Relaxed structures from a DFT study of Cu(CH3N(CH3)CH2C(CH3)O)(dmap) adsorbed on Cu(111)

They can include metastable forms and reference structures, such as a clean host or a free molecule. Learned potentials proposed many of the starting structures, and made any amorphous part.

A slab (C10Cu101H23N2O2), relaxed in rev-vdW-DF2 with the first 50 atoms held:
138
Lattice="12.7551 0 0 -6.3776 11.0463 0 0 0 25" pbc="T T F"
Cu 1.275 0.736 6
Cu 3.826 0.736 6
Cu 6.378 0.736 6
Cu 8.929 0.736 6
Cu 11.48 0.736 6
Cu 0 2.946 6
Cu 2.551 2.946 6
Cu 5.102 2.946 6
Cu 7.653 2.946 6
Cu 10.204 2.946 6
Cu -1.276 5.155 6
Cu 1.275 5.155 6
Cu 3.826 5.155 6
Cu 6.378 5.155 6
Cu 8.929 5.155 6
Cu -2.551 7.364 6
Cu 0 7.364 6
Cu 2.551 7.364 6
Cu 5.102 7.364 6
Cu 7.653 7.364 6
Cu -3.827 9.573 6
Cu -1.276 9.573 6
Cu 1.275 9.573 6
Cu 3.826 9.573 6
Cu 6.378 9.573 6
Cu 0 0 8.083
Cu 2.551 0 8.083
Cu 5.102 0 8.083
Cu 7.653 0 8.083
Cu 10.204 0 8.083
Cu -1.276 2.209 8.083
Cu 1.276 2.209 8.083
Cu 3.826 2.209 8.083
Cu 6.378 2.209 8.083
Cu 8.929 2.209 8.083
Cu -2.551 4.418 8.083
Cu 0 4.418 8.083
Cu 2.551 4.418 8.083
Cu 5.102 4.418 8.083
Cu 7.653 4.418 8.083
Cu -3.827 6.628 8.083
Cu -1.276 6.628 8.083
Cu 1.275 6.628 8.083
Cu 3.826 6.628 8.083
Cu 6.378 6.628 8.083
Cu -5.102 8.837 8.083
Cu -2.551 8.837 8.083
Cu 0 8.837 8.083
Cu 2.551 8.837 8.083
Cu 5.102 8.837 8.083
Cu 5.101 1.48 10.145
Cu 7.647 1.48 10.146
Cu -1.283 3.683 10.125
Cu 1.287 3.684 10.129
Cu 3.833 3.688 10.14
Cu 6.368 3.688 10.147
Cu 8.915 3.684 10.122
Cu 5.098 5.897 10.143
Cu 7.639 5.895 10.131
Cu 1.27 8.101 10.149
Cu -2.55 10.314 10.137
Cu 0 10.312 10.145
Cu 2.545 10.316 10.148
Cu -0.004 1.457 10.163
Cu 2.536 1.466 10.172
Cu 10.214 1.463 10.172
Cu -2.543 5.897 10.193
Cu -0.007 5.883 10.163
Cu 2.55 5.895 10.153
Cu -3.816 8.08 10.168
Cu -1.293 8.088 10.181
Cu 3.825 8.106 10.151
Cu 6.369 8.124 10.172
Cu -5.115 10.31 10.16
Cu 5.104 10.332 10.194
Cu 0.049 2.982 12.134
Cu -3.796 9.555 12.149
Cu 3.852 0.74 12.216
Cu 6.368 0.742 12.221
Cu 8.881 0.745 12.217
Cu 2.58 2.97 12.201
Cu 5.098 2.953 12.224
Cu 7.62 2.953 12.206
Cu 10.131 2.985 12.183
Cu 1.286 5.164 12.224
Cu 3.824 5.16 12.22
Cu 6.359 5.158 12.218
Cu 8.888 5.159 12.173
Cu 5.077 7.348 12.222
Cu 7.639 7.344 12.206
Cu 0.003 7.352 12.208
Cu 2.541 7.363 12.224
Cu -1.263 9.582 12.193
Cu 1.257 9.571 12.222
Cu 3.776 9.566 12.193
Cu 1.357 0.775 12.252
Cu 11.383 0.855 12.331
Cu -1.276 5.108 12.268
Cu 6.357 9.495 12.262
Cu -2.542 7.34 12.384
O -0.005 0.01 13.589
Cu -1.226 3.128 14.132
H 7.82 4.063 14.699
H -4.034 9.028 14.716
H -2.355 9.625 14.766
H 1.569 1.386 14.936
N -2.564 7.533 14.95
H 1.582 3.617 14.957
H 8.246 6.774 14.959
C 6.38 11.005 15.015
H -0.592 8.21 15.135
H 4.64 9.746 15.058
H 10.642 0.426 15.227
C -3.053 8.894 15.2
O -2.159 4.65 15.273
H -0.775 6.443 15.256
H -5.715 10.163 15.307
C 9.471 5.123 15.47
C -3.554 6.608 15.496
C -1.22 7.401 15.534
C 4.979 10.686 15.521
C 0.71 1.192 15.6
N -0.029 2.479 15.748
C 8.28 4.25 15.696
C 0.983 3.559 15.876
H 0.474 4.519 16.029
H 8.577 3.277 16.108
H 7.513 4.731 16.318
H -3.155 9.092 16.29
H 1.119 0.923 16.598
H -3.768 6.845 16.571
H -1.255 7.49 16.642
H 4.962 10.559 16.615
H 1.65 3.362 16.738
H 11.11 1.738 16.919
C -0.835 2.469 16.989
H -1.269 3.463 17.142
H -0.196 2.216 17.858

A slab (C10Cu101H23N2O2), relaxed in rev-vdW-DF2 with the first 50 atoms held:
138
Lattice="12.7551 0 0 -6.3776 11.0463 0 0 0 25" pbc="T T F"
Cu 1.275 0.736 6
Cu 3.826 0.736 6
Cu 6.378 0.736 6
Cu 8.929 0.736 6
Cu 11.48 0.736 6
Cu 0 2.946 6
Cu 2.551 2.946 6
Cu 5.102 2.946 6
Cu 7.653 2.946 6
Cu 10.204 2.946 6
Cu -1.276 5.155 6
Cu 1.275 5.155 6
Cu 3.826 5.155 6
Cu 6.378 5.155 6
Cu 8.929 5.155 6
Cu -2.551 7.364 6
Cu 0 7.364 6
Cu 2.551 7.364 6
Cu 5.102 7.364 6
Cu 7.653 7.364 6
Cu -3.827 9.573 6
Cu -1.276 9.573 6
Cu 1.275 9.573 6
Cu 3.826 9.573 6
Cu 6.378 9.573 6
Cu 0 0 8.083
Cu 2.551 0 8.083
Cu 5.102 0 8.083
Cu 7.653 0 8.083
Cu 10.204 0 8.083
Cu -1.276 2.209 8.083
Cu 1.276 2.209 8.083
Cu 3.826 2.209 8.083
Cu 6.378 2.209 8.083
Cu 8.929 2.209 8.083
Cu -2.551 4.418 8.083
Cu 0 4.418 8.083
Cu 2.551 4.418 8.083
Cu 5.102 4.418 8.083
Cu 7.653 4.418 8.083
Cu -3.827 6.628 8.083
Cu -1.276 6.628 8.083
Cu 1.275 6.628 8.083
Cu 3.826 6.628 8.083
Cu 6.378 6.628 8.083
Cu -5.102 8.837 8.083
Cu -2.551 8.837 8.083
Cu 0 8.837 8.083
Cu 2.551 8.837 8.083
Cu 5.102 8.837 8.083
Cu -0.007 1.474 10.143
Cu 2.555 1.472 10.13
Cu 5.099 1.47 10.143
Cu 1.277 3.68 10.145
Cu 6.373 3.682 10.145
Cu -0.005 5.897 10.147
Cu 7.653 5.901 10.147
Cu -3.833 8.103 10.145
Cu -1.281 8.106 10.144
Cu -5.102 10.311 10.129
Cu -0.006 10.31 10.147
Cu 5.102 10.31 10.146
Cu 7.649 1.47 10.155
Cu 10.196 1.477 10.152
Cu -1.281 3.685 10.153
Cu 3.826 3.698 10.17
Cu 8.924 3.682 10.152
Cu -2.554 5.894 10.151
Cu 2.557 5.9 10.172
Cu 5.096 5.908 10.178
Cu 1.29 8.094 10.179
Cu 3.831 8.091 10.193
Cu 6.362 8.096 10.168
Cu -2.562 10.306 10.156
Cu 2.55 10.307 10.155
Cu 3.816 0.731 12.209
Cu 6.366 0.734 12.221
Cu 8.919 0.749 12.226
Cu 1.274 0.754 12.172
Cu 11.474 0.761 12.211
Cu -0.012 2.945 12.215
Cu 2.533 2.919 12.207
Cu 5.11 2.917 12.218
Cu 7.654 2.939 12.223
Cu 10.198 2.951 12.224
Cu 1.226 5.132 12.182
Cu 3.821 5.058 12.241
Cu 6.417 5.125 12.181
Cu -1.291 5.157 12.227
Cu 8.936 5.152 12.215
Cu -2.557 7.367 12.213
Cu -0.036 7.37 12.216
Cu 7.68 7.362 12.234
Cu -3.845 9.572 12.232
Cu -1.292 9.578 12.212
Cu 1.252 9.601 12.223
Cu 3.826 9.629 12.213
Cu 6.39 9.63 12.203
Cu 2.468 7.416 12.275
Cu 5.198 7.438 12.316
O 3.81 6.582 13.566
Cu 6.614 8.325 14.233
H 5.529 5.213 14.645
H -3.483 10.453 14.568
H -2.126 8.593 14.81
H 1.222 1.792 14.856
H 7.768 5.608 14.928
C 3.848 6.499 14.995
H 2.761 4.628 15.146
H 1.726 6.08 15.094
C 5.182 5.891 15.447
H 3.758 7.534 15.378
C 2.668 5.672 15.491
O 6.673 10.011 15.461
C -5.219 10.878 15.65
C 0.792 1.275 15.742
H -0.296 1.409 15.726
N 6.264 6.868 15.727
C -3.748 10.528 15.653
C 7.543 6.134 15.866
C -2.146 8.746 15.9
H 3.232 0.33 16.054
H 8.345 6.857 16.072
H -1.309 9.428 16.171
N -3.448 9.266 16.304
H 5.034 5.273 16.357
H -1.971 7.774 16.387
H 1.243 1.748 16.628
H 2.621 5.678 16.592
H 7.479 5.398 16.692
H 5.056 8.142 16.927
C 5.979 7.554 17.005
H 6.805 8.233 17.234
H 5.872 6.811 17.82
C -3.529 9.407 17.752
H -4.52 9.788 18.043
H -3.38 8.428 18.232
H -2.762 10.109 18.151

A slab (C10Cu101H23N2O2), relaxed in rev-vdW-DF2 with the first 50 atoms held:
138
Lattice="12.7551 0 0 -6.3776 11.0463 0 0 0 25" pbc="T T F"
Cu 1.275 0.736 6
Cu 3.826 0.736 6
Cu 6.378 0.736 6
Cu 8.929 0.736 6
Cu 11.48 0.736 6
Cu 0 2.946 6
Cu 2.551 2.946 6
Cu 5.102 2.946 6
Cu 7.653 2.946 6
Cu 10.204 2.946 6
Cu -1.276 5.155 6
Cu 1.275 5.155 6
Cu 3.826 5.155 6
Cu 6.378 5.155 6
Cu 8.929 5.155 6
Cu -2.551 7.364 6
Cu 0 7.364 6
Cu 2.551 7.364 6
Cu 5.102 7.364 6
Cu 7.653 7.364 6
Cu -3.827 9.573 6
Cu -1.276 9.573 6
Cu 1.275 9.573 6
Cu 3.826 9.573 6
Cu 6.378 9.573 6
Cu 0 0 8.083
Cu 2.551 0 8.083
Cu 5.102 0 8.083
Cu 7.653 0 8.083
Cu 10.204 0 8.083
Cu -1.276 2.209 8.083
Cu 1.276 2.209 8.083
Cu 3.826 2.209 8.083
Cu 6.378 2.209 8.083
Cu 8.929 2.209 8.083
Cu -2.551 4.418 8.083
Cu 0 4.418 8.083
Cu 2.551 4.418 8.083
Cu 5.102 4.418 8.083
Cu 7.653 4.418 8.083
Cu -3.827 6.628 8.083
Cu -1.276 6.628 8.083
Cu 1.275 6.628 8.083
Cu 3.826 6.628 8.083
Cu 6.378 6.628 8.083
Cu -5.102 8.837 8.083
Cu -2.551 8.837 8.083
Cu 0 8.837 8.083
Cu 2.551 8.837 8.083
Cu 5.102 8.837 8.083
Cu -0.003 1.477 10.13
Cu 2.542 1.477 10.136
Cu 5.098 1.47 10.145
Cu 10.197 1.477 10.147
Cu -1.276 3.683 10.148
Cu 3.82 3.679 10.146
Cu -2.556 5.897 10.146
Cu 5.103 5.884 10.127
Cu 7.653 5.892 10.147
Cu 6.381 8.105 10.125
Cu -0.004 10.31 10.145
Cu 2.549 10.315 10.14
Cu 5.102 10.316 10.127
Cu 7.647 1.477 10.151
Cu 1.273 3.702 10.177
Cu 6.375 3.677 10.15
Cu 8.924 3.684 10.155
Cu 0.008 5.897 10.174
Cu 2.546 5.91 10.186
Cu -3.83 8.125 10.175
Cu -1.259 8.09 10.169
Cu 1.283 8.092 10.191
Cu 3.809 8.101 10.156
Cu -5.102 10.301 10.187
Cu -2.579 10.304 10.169
Cu 5.146 7.328 12.149
Cu 1.254 0.754 12.191
Cu 3.814 0.754 12.187
Cu 6.365 0.752 12.218
Cu 8.921 0.763 12.22
Cu 11.473 0.758 12.186
Cu -0.02 2.933 12.219
Cu 2.556 2.926 12.227
Cu 5.103 2.94 12.226
Cu 7.648 2.949 12.226
Cu 10.192 2.947 12.224
Cu -1.32 5.136 12.193
Cu 3.868 5.124 12.187
Cu 6.389 5.139 12.214
Cu 8.918 5.155 12.226
Cu -2.578 7.369 12.211
Cu 7.648 7.352 12.2
Cu -1.296 9.597 12.19
Cu 1.271 9.637 12.204
Cu 3.823 9.641 12.199
Cu 6.335 9.56 12.21
Cu 1.276 5.071 12.26
Cu -0.074 7.411 12.263
Cu 2.661 7.451 12.322
Cu -3.872 9.587 12.379
O 1.28 6.613 13.586
Cu 4.196 8.262 14.149
H 11.547 0.886 14.679
H 3.793 0.339 14.825
H -1.854 9.763 14.825
H 1.498 0.607 14.919
H 2.905 5.265 14.926
H 5.108 5.587 15.032
C 1.227 6.56 15.011
N -3.958 9.779 14.952
H -0.34 8.014 15.106
H -3.151 7.859 15.172
H 7.826 7.915 15.204
H 1.279 8.725 15.233
O 5.911 9.173 15.152
H 0.516 5.748 15.273
C -2.653 10.377 15.263
C 6.311 10.315 15.406
C 0.659 7.869 15.543
C -4.02 8.429 15.531
C -4.981 10.69 15.46
C 2.564 6.074 15.595
C 11.74 0.395 15.661
N 3.711 7.015 15.757
C 4.929 6.184 15.938
H 10.777 0.024 16.033
H 5.794 6.836 16.109
H -0.597 1.163 16.327
H -2.497 10.449 16.363
H -4.79 10.933 16.538
H 2.365 5.618 16.588
H 0.561 7.856 16.64
H -3.99 8.466 16.642
H 4.806 5.506 16.805
H 2.707 8.538 16.855
C 3.55 7.85 16.967
H 4.466 8.434 17.119
H 3.379 7.213 17.857

A slab (C10Cu101H23N2O2), relaxed in rev-vdW-DF2 with the first 50 atoms held:
138
Lattice="12.7551 0 0 -6.3776 11.0463 0 0 0 25" pbc="T T F"
Cu 1.275 0.736 6
Cu 3.826 0.736 6
Cu 6.378 0.736 6
Cu 8.929 0.736 6
Cu 11.48 0.736 6
Cu 0 2.946 6
Cu 2.551 2.946 6
Cu 5.102 2.946 6
Cu 7.653 2.946 6
Cu 10.204 2.946 6
Cu -1.276 5.155 6
Cu 1.275 5.155 6
Cu 3.826 5.155 6
Cu 6.378 5.155 6
Cu 8.929 5.155 6
Cu -2.551 7.364 6
Cu 0 7.364 6
Cu 2.551 7.364 6
Cu 5.102 7.364 6
Cu 7.653 7.364 6
Cu -3.827 9.573 6
Cu -1.276 9.573 6
Cu 1.275 9.573 6
Cu 3.826 9.573 6
Cu 6.378 9.573 6
Cu 0 0 8.083
Cu 2.551 0 8.083
Cu 5.102 0 8.083
Cu 7.653 0 8.083
Cu 10.204 0 8.083
Cu -1.276 2.209 8.083
Cu 1.276 2.209 8.083
Cu 3.826 2.209 8.083
Cu 6.378 2.209 8.083
Cu 8.929 2.209 8.083
Cu -2.551 4.418 8.083
Cu 0 4.418 8.083
Cu 2.551 4.418 8.083
Cu 5.102 4.418 8.083
Cu 7.653 4.418 8.083
Cu -3.827 6.628 8.083
Cu -1.276 6.628 8.083
Cu 1.275 6.628 8.083
Cu 3.826 6.628 8.083
Cu 6.378 6.628 8.083
Cu -5.102 8.837 8.083
Cu -2.551 8.837 8.083
Cu 0 8.837 8.083
Cu 2.551 8.837 8.083
Cu 5.102 8.837 8.083
Cu -0.005 1.467 10.135
Cu 2.548 1.479 10.148
Cu 5.103 1.476 10.146
Cu 7.652 1.475 10.149
Cu 10.199 1.471 10.147
Cu -1.284 3.686 10.14
Cu 6.376 3.682 10.148
Cu 8.926 3.686 10.144
Cu 0.001 5.892 10.137
Cu 3.824 8.103 10.147
Cu 0 10.313 10.138
Cu 2.551 10.313 10.149
Cu 5.097 10.308 10.141
Cu 1.271 3.691 10.15
Cu 3.826 3.683 10.152
Cu -2.557 5.907 10.17
Cu 2.543 5.895 10.158
Cu 5.096 5.891 10.15
Cu 7.65 5.903 10.176
Cu -3.819 8.093 10.195
Cu -1.291 8.096 10.165
Cu 1.266 8.102 10.152
Cu 6.391 8.094 10.169
Cu -5.094 10.301 10.163
Cu -2.564 10.309 10.161
Cu 8.922 0.739 12.22
Cu 11.468 0.741 12.212
Cu 1.262 0.762 12.212
Cu 3.829 0.774 12.212
Cu 6.377 0.751 12.217
Cu -0.005 2.934 12.177
Cu 7.642 2.941 12.218
Cu 10.195 2.931 12.206
Cu 2.541 2.959 12.215
Cu 5.092 2.953 12.219
Cu -1.265 5.117 12.21
Cu 6.351 5.136 12.217
Cu 8.925 5.113 12.211
Cu 1.255 5.165 12.235
Cu 3.809 5.155 12.215
Cu 0.021 7.372 12.229
Cu 2.545 7.37 12.215
Cu 5.072 7.362 12.216
Cu -1.243 9.61 12.18
Cu 1.28 9.586 12.208
Cu 3.812 9.578 12.222
Cu 6.33 9.598 12.188
Cu -3.818 9.659 12.247
Cu -2.485 7.325 12.317
Cu 7.583 7.314 12.279
O -3.877 8.159 13.613
Cu -1.081 6.451 14.229
H 1.523 4.293 14.575
H -2.175 9.568 14.676
H 2.883 6.146 14.825
H -0.177 1.916 14.858
H 0.075 9.18 14.898
C -3.837 8.264 15.037
H 6.799 8.694 15.133
H -4.915 10.14 15.165
O -1.074 4.752 15.443
H -3.928 7.236 15.44
C -2.501 8.878 15.475
C -5.012 9.102 15.524
C -0.221 3.878 15.646
H 11.063 2.316 15.725
C -0.603 2.439 15.743
C 1.254 4.212 15.658
N -1.405 7.909 15.727
C -0.129 8.653 15.841
C 2.87 5.98 15.914
H 0.682 7.939 16.035
H 1.845 3.354 16.054
H 3.703 5.289 16.17
N 1.567 5.465 16.322
H 3.056 6.944 16.412
H -2.641 9.482 16.396
H -0.158 1.963 16.631
H -5.059 9.111 16.625
H -0.184 9.392 16.666
H -2.576 6.625 16.95
C -1.655 7.217 17.008
H -0.819 6.543 17.215
C 1.498 5.304 17.769
H -1.748 7.956 17.828
H 2.264 4.591 18.15
H 0.507 4.927 18.063
H 1.66 6.275 18.26
